Relaxed structures: C2/m In2Si2O7(010) on Fm-3m BaSe(100)

3 cells of In2Si2O7(010) on 4 of BaSe(100), with [001] along [011]; the film is strained by −0.5% and −4.0% in the plane and +2.6% along its normal. The learned potential PET-MAD placed the film on the substrate, for up to three pairs of terminations. DFT then relaxed up to 6 Å on each side of the interface, with the rest of the substrate held and the rest of the film rigid, and the same atoms of each slab alone.

The interface (24 Ba, 30 In, 105 O, 24 Se and 30 Si atoms), relaxed in r2SCAN+rVV10:
213
Lattice="4.6734 0 0 0 18.6937 0 0 0 53.76" pbc="T T F"
Se 0.002 0.005 7.089
Ba 2.339 2.341 7.112
Se 0.002 4.679 7.089
Ba 2.339 7.014 7.112
Se 0.002 9.352 7.089
Ba 2.339 11.687 7.112
Se 0.002 14.026 7.089
Ba 2.339 16.361 7.112
Ba 0.003 0.005 10.342
Se 2.338 2.343 10.347
Ba 0.003 4.679 10.342
Se 2.338 7.017 10.347
Ba 0.003 9.352 10.342
Se 2.338 11.69 10.347
Ba 0.003 14.026 10.342
Se 2.338 16.363 10.347
Se 0 0 13.662
Ba 2.337 2.337 13.662
Se 0 4.673 13.662
Ba 2.337 7.01 13.662
Se 0 9.347 13.662
Ba 2.337 11.684 13.662
Se 0 14.02 13.662
Ba 2.337 16.357 13.662
Ba 0 0 16.967
Se 2.337 2.337 16.967
Ba 0 4.673 16.967
Se 2.337 7.01 16.967
Ba 0 9.347 16.967
Se 2.337 11.684 16.967
Ba 0 14.02 16.967
Se 2.337 16.357 16.967
Ba 2.328 16.358 20.09
Se 0.019 0.011 20.231
Ba 2.358 2.329 20.212
Ba 2.3 11.694 20.212
Se 4.638 14.012 20.232
Se 0.015 4.592 20.4
Se 4.644 9.431 20.399
Ba 2.33 7.011 20.612
Se 2.32 16.361 23.154
Se 4.66 7.013 23.323
Se 2.438 1.895 23.546
Se 2.201 12.132 23.547
Ba 4.502 14.368 23.48
Ba 0.138 18.353 23.479
Ba 0.048 4.003 24.154
Ba 4.591 10.024 24.153
In 4.653 7.014 25.84
In 2.867 0.985 25.967
O 3.264 5.321 26.024
O 1.368 8.708 26.025
In 1.768 13.042 25.967
O 3.164 14.601 25.969
O 1.468 18.12 25.969
O 4.498 2.334 26.1
O 0.135 11.693 26.1
O 1.424 3.962 27.243
O 3.209 10.067 27.245
O 4.653 16.361 27.152
Si 2.369 5.272 27.372
Si 2.264 8.756 27.373
Si 3.928 14.946 27.362
Si 0.705 17.776 27.362
O 4.105 0.095 27.513
Si 0.634 2.582 27.48
O 1.167 6.383 27.456
O 3.466 7.646 27.456
Si 3.999 11.446 27.48
O 0.528 13.932 27.513
O 1.855 1.547 27.67
O 2.779 12.482 27.671
O 3.028 14.955 28.748
O 1.605 17.767 28.748
O 4.423 2.516 28.831
O 3.219 5.314 28.776
O 1.414 8.714 28.776
O 0.211 11.512 28.831
In 4.653 7.014 29.117
In 3.049 0.765 29.201
In 1.584 13.263 29.201
In 3.856 3.928 30.229
In 0.778 10.101 30.23
In 2.317 16.361 30.173
O 0.617 5.575 30.534
O 4.016 8.454 30.534
O 0.916 14.709 30.548
O 3.717 18.014 30.548
O 2.448 2.246 30.551
O 2.184 11.783 30.552
O 0.759 0.783 31.905
Si 1.557 2.171 31.9
O 0.357 3.25 31.899
O 2.718 4.547 31.898
Si 1.518 5.627 31.9
O 2.316 7.015 31.905
Si 3.115 8.402 31.9
O 1.915 9.481 31.899
O 4.275 10.778 31.898
Si 3.076 11.859 31.9
O 3.874 13.246 31.905
Si 0 14.633 31.9
O 3.473 15.713 31.899
O 1.16 17.01 31.898
Si 4.633 18.09 31.9
O 2.449 2.243 33.267
O 0.627 5.554 33.267
O 4.007 8.475 33.267
O 2.185 11.785 33.267
O 0.891 14.706 33.267
O 3.743 18.017 33.267
In 3.874 3.899 33.578
In 0.758 10.13 33.578
In 2.316 16.362 33.578
In 3.097 0.783 34.644
In 4.655 7.014 34.644
In 1.539 13.245 34.644
O 4.522 2.442 34.957
O 3.228 5.356 34.958
O 1.407 8.673 34.957
O 0.113 11.588 34.958
O 2.964 14.905 34.957
O 1.67 17.819 34.958
O 4.252 0.135 36.323
O 1.939 1.431 36.322
Si 0.739 2.512 36.324
O 1.538 3.899 36.329
Si 2.336 5.286 36.324
O 1.136 6.366 36.323
O 3.497 7.663 36.322
Si 2.297 8.743 36.324
O 3.095 10.13 36.329
Si 3.894 11.518 36.324
O 2.694 12.597 36.323
O 0.381 13.894 36.322
Si 3.854 14.974 36.324
O 4.653 16.362 36.329
Si 0.778 17.749 36.324
O 4.521 2.438 37.691
O 3.228 5.359 37.691
O 1.406 8.67 37.691
O 0.113 11.59 37.691
O 2.964 14.901 37.691
O 1.67 17.821 37.691
In 3.095 0.783 38.002
In 4.653 7.015 38.002
In 1.537 13.246 38.002
In 3.876 3.898 39.068
In 0.76 10.13 39.068
In 2.318 16.361 39.068
O 2.449 2.241 39.382
O 0.628 5.558 39.381
O 4.007 8.472 39.382
O 2.186 11.789 39.381
O 0.891 14.703 39.382
O 3.743 18.02 39.381
Si 1.557 2.171 40.748
O 0.357 3.25 40.747
O 2.718 4.547 40.745
Si 1.518 5.627 40.748
Si 3.115 8.402 40.748
O 1.915 9.481 40.747
O 4.275 10.778 40.745
Si 3.076 11.859 40.748
Si 0 14.633 40.748
O 3.473 15.713 40.747
O 1.16 17.01 40.745
Si 4.633 18.09 40.748
O 0.759 0.783 40.753
O 2.316 7.015 40.753
O 3.874 13.246 40.753
O 2.464 2.243 42.098
O 0.61 5.555 42.097
O 4.022 8.475 42.098
O 2.167 11.786 42.097
O 0.906 14.706 42.098
O 3.725 18.017 42.097
In 3.873 3.899 42.445
In 0.758 10.131 42.445
In 2.316 16.362 42.445
In 3.096 0.783 43.446
In 4.654 7.014 43.446
In 1.538 13.246 43.446
O 4.467 2.55 43.933
O 3.281 5.248 43.934
O 1.351 8.782 43.933
O 0.165 11.479 43.934
O 2.909 15.013 43.933
O 1.723 17.71 43.934
O 4.274 0.049 45.026
O 1.915 1.518 45.024
O 1.159 6.281 45.026
O 3.473 7.749 45.024
O 2.716 12.512 45.026
O 0.357 13.98 45.024
Si 0.691 2.551 45.303
Si 2.384 5.247 45.304
Si 2.248 8.782 45.303
Si 3.942 11.479 45.304
Si 3.806 15.014 45.303
Si 0.826 17.71 45.304
O 1.537 3.899 45.599
O 3.095 10.13 45.599
O 4.653 16.361 45.599
In 3.095 0.786 46.575
In 4.653 7.017 46.575
In 1.537 13.248 46.575
O 4.527 2.211 46.674
O 3.221 5.589 46.675
O 1.411 8.442 46.674
O 0.105 11.82 46.675
O 2.969 14.673 46.674
O 1.663 18.052 46.675

The strained slab of C2/m In2Si2O7(010) alone (30 In, 105 O and 30 Si atoms), relaxed in r2SCAN+rVV10:
165
Lattice="4.6734 0 0 0 18.6937 0 0 0 34.56" pbc="T T F"
O 4.528 2.217 6.925
O 3.214 5.585 6.925
O 1.412 8.448 6.925
O 0.098 11.816 6.925
O 2.969 14.679 6.925
O 1.656 18.048 6.925
In 3.092 0.785 7.019
In 4.65 7.016 7.019
In 1.534 13.247 7.019
O 1.534 3.901 8.016
O 3.092 10.132 8.016
O 4.65 16.363 8.016
Si 0.689 2.551 8.297
Si 2.38 5.25 8.297
Si 2.246 8.783 8.297
Si 3.938 11.481 8.297
Si 3.804 15.014 8.297
Si 0.822 17.712 8.297
O 4.266 0.053 8.57
O 1.918 1.516 8.57
O 1.15 6.285 8.57
O 3.476 7.748 8.57
O 2.708 12.515 8.57
O 0.36 13.979 8.57
O 4.473 2.548 9.675
O 3.269 5.253 9.675
O 1.357 8.78 9.675
O 0.153 11.484 9.675
O 2.915 15.011 9.675
O 1.711 17.716 9.674
In 3.092 0.785 10.153
In 4.65 7.016 10.153
In 1.534 13.248 10.153
In 3.871 3.901 11.156
In 0.755 10.132 11.156
In 2.313 16.363 11.156
O 2.462 2.242 11.506
O 0.606 5.559 11.507
O 4.019 8.473 11.506
O 2.164 11.79 11.507
O 0.904 14.705 11.506
O 3.721 18.022 11.507
O 0.755 0.785 12.861
Si 1.554 2.172 12.857
O 0.354 3.252 12.855
O 2.714 4.549 12.854
Si 1.514 5.629 12.857
O 2.313 7.016 12.861
Si 3.112 8.404 12.857
O 1.911 9.483 12.855
O 4.272 10.78 12.854
Si 3.072 11.86 12.857
O 3.871 13.248 12.861
Si 4.669 14.635 12.857
O 3.469 15.714 12.855
O 1.156 17.011 12.854
Si 4.63 18.092 12.857
O 2.446 2.245 14.223
O 0.623 5.556 14.224
O 4.003 8.476 14.223
O 2.181 11.787 14.224
O 0.888 14.707 14.223
O 3.739 18.018 14.224
In 3.87 3.901 14.534
In 0.755 10.132 14.534
In 2.313 16.363 14.534
In 3.094 0.785 15.6
In 4.651 7.016 15.6
In 1.536 13.247 15.6
O 4.519 2.444 15.913
O 3.224 5.358 15.915
O 1.403 8.675 15.913
O 0.109 11.589 15.915
O 2.961 14.906 15.913
O 1.667 17.821 15.915
O 4.248 0.136 17.279
O 1.935 1.433 17.278
Si 0.735 2.514 17.281
O 1.534 3.901 17.285
Si 2.333 5.288 17.281
O 1.133 6.367 17.279
O 3.493 7.665 17.278
Si 2.293 8.745 17.281
O 3.092 10.132 17.285
Si 3.89 11.519 17.281
O 2.69 12.599 17.279
O 0.377 13.896 17.278
Si 3.851 14.976 17.281
O 4.649 16.363 17.285
Si 0.775 17.751 17.281
O 4.518 2.44 18.648
O 3.225 5.361 18.647
O 1.402 8.671 18.648
O 0.109 11.592 18.647
O 2.96 14.903 18.648
O 1.667 17.823 18.647
In 3.092 0.785 18.958
In 4.649 7.016 18.958
In 1.534 13.248 18.958
In 3.873 3.9 20.024
In 0.757 10.132 20.024
In 2.315 16.363 20.024
O 2.446 2.243 20.339
O 0.624 5.559 20.337
O 4.003 8.474 20.339
O 2.182 11.791 20.337
O 0.888 14.705 20.339
O 3.74 18.022 20.337
O 0.755 0.785 21.709
Si 1.554 2.172 21.705
O 0.354 3.252 21.703
O 2.714 4.549 21.702
Si 1.514 5.629 21.705
O 2.313 7.016 21.709
Si 3.112 8.404 21.705
O 1.911 9.483 21.703
O 4.272 10.78 21.702
Si 3.072 11.86 21.705
O 3.871 13.248 21.709
Si 4.669 14.635 21.705
O 3.469 15.714 21.703
O 1.156 17.011 21.702
Si 4.63 18.092 21.705
O 2.461 2.245 23.055
O 0.606 5.556 23.053
O 4.018 8.476 23.055
O 2.164 11.788 23.053
O 0.903 14.708 23.055
O 3.722 18.019 23.053
In 3.87 3.901 23.402
In 0.754 10.132 23.402
In 2.312 16.364 23.402
In 3.092 0.785 24.403
In 4.65 7.016 24.403
In 1.534 13.248 24.403
O 4.463 2.552 24.89
O 3.277 5.249 24.891
O 1.348 8.784 24.89
O 0.162 11.481 24.891
O 2.905 15.015 24.89
O 1.72 17.712 24.891
O 4.271 0.051 25.982
O 1.912 1.52 25.981
O 1.155 6.283 25.982
O 3.469 7.751 25.981
O 2.713 12.514 25.982
O 0.354 13.982 25.981
Si 0.687 2.553 26.26
Si 2.38 5.249 26.261
Si 2.245 8.784 26.26
Si 3.938 11.48 26.261
Si 3.802 15.015 26.26
Si 0.822 17.712 26.261
O 1.534 3.901 26.555
O 3.091 10.132 26.555
O 4.649 16.363 26.555
In 3.092 0.787 27.532
In 4.649 7.019 27.532
In 1.534 13.25 27.532
O 4.523 2.212 27.631
O 3.217 5.591 27.632
O 1.408 8.444 27.631
O 0.102 11.822 27.632
O 2.966 14.675 27.631
O 1.659 18.053 27.632
